Relaxed crystal structures

Er2Mo2Si2C (C2/m), relaxed in r2SCAN:
{"group": "C2/m", "cell": {"a": 11.066, "b": 3.766, "c": 7.087, "beta": 125.56}, "sites": [["Er", "4i", 0.4257, 0, 0.7066], ["Mo", "4i", 0.206, 0, 0.0845], ["Si", "4i", 0.131, 0, 0.6618], ["C", "2a", 0, 0, 0]]}

Ti3MoC3 (Cmcm), relaxed in r2SCAN:
{"group": "Cmcm", "cell": {"a": 8.65, "b": 8.43, "c": 4.321}, "sites": [["Ti", "4c", 0, 0.1199, 0.25], ["Ti", "8g", 0.2382, 0.8721, 0.25], ["Mo", "4c", 0, 0.6051, 0.25], ["C", "4c", 0, 0.8675, 0.25], ["C", "8g", 0.2501, 0.625, 0.25]]}

Tb2FeC4 (Ibam), relaxed in r2SCAN:
{"group": "Ibam", "cell": {"a": 7.459, "b": 9.692, "c": 5.031}, "sites": [["Tb", "8j", 0.1585, 0.3558, 0], ["Fe", "4a", 0, 0, 0.25], ["C", "8j", 0.1649, 0.0777, 0], ["C", "8j", 0.1638, 0.6279, 0]]}

Ta4Ga2C (Pbam), relaxed in r2SCAN:
{"group": "Pbam", "cell": {"a": 7.219, "b": 9.908, "c": 3.076}, "sites": [["Ta", "4g", 0.18, 0.0786, 0], ["Ta", "4h", 0.139, 0.8031, 0.5], ["Ga", "4g", 0.0616, 0.3715, 0], ["C", "2b", 0, 0, 0.5]]}

Hf2Nb2C3 (C2/m), relaxed in r2SCAN:
{"group": "C2/m", "cell": {"a": 10.813, "b": 3.239, "c": 5.512, "beta": 103.17}, "sites": [["Hf", "4i", 0.379, 0, 0.1329], ["Nb", "4i", 0.1386, 0, 0.3578], ["C", "2a", 0, 0, 0], ["C", "4i", 0.2502, 0, 0.749]]}

Hf2Nb2C3 (R-3m), relaxed in r2SCAN:
{"group": "R-3m", "cell": {"a": 3.22, "c": 30.852}, "sites": [["Hf", "6c", 0, 0, 0.2905], ["Nb", "6c", 0, 0, 0.1268], ["C", "3a", 0, 0, 0], ["C", "6c", 0, 0, 0.4223]]}

Zr2Ta2C3 (C2/m), relaxed in r2SCAN:
{"group": "C2/m", "cell": {"a": 10.972, "b": 3.257, "c": 5.524, "beta": 104.58}, "sites": [["Zr", "4i", 0.381, 0, 0.1424], ["Ta", "4i", 0.1397, 0, 0.3532], ["C", "2a", 0, 0, 0], ["C", "4i", 0.2513, 0, 0.745]]}

Zr2Ta2C3 (R-3m), relaxed in r2SCAN:
{"group": "R-3m", "cell": {"a": 3.232, "c": 31.077}, "sites": [["Zr", "6c", 0, 0, 0.29], ["Ta", "6c", 0, 0, 0.1277], ["C", "3a", 0, 0, 0], ["C", "6c", 0, 0, 0.4244]]}

Ta4Ga2C (P-3m1), relaxed in r2SCAN:
{"group": "P-3m1", "cell": {"a": 3.023, "c": 13.881}, "sites": [["Ta", "2d", "1/3", "2/3", 0.0913], ["Ta", "2d", "1/3", "2/3", 0.4107], ["Ga", "2d", "1/3", "2/3", 0.7489], ["C", "1a", 0, 0, 0]]}

Ta4Ga2C (C2/m), relaxed in r2SCAN:
{"group": "C2/m", "cell": {"a": 5.231, "b": 3.068, "c": 13.746, "beta": 93.86}, "sites": [["Ta", "4i", 0.6819, 0, 0.0916], ["Ta", "4i", 0.7362, 0, 0.4148], ["Ga", "4i", 0.3742, 0, 0.2532], ["C", "2a", 0, 0, 0]]}
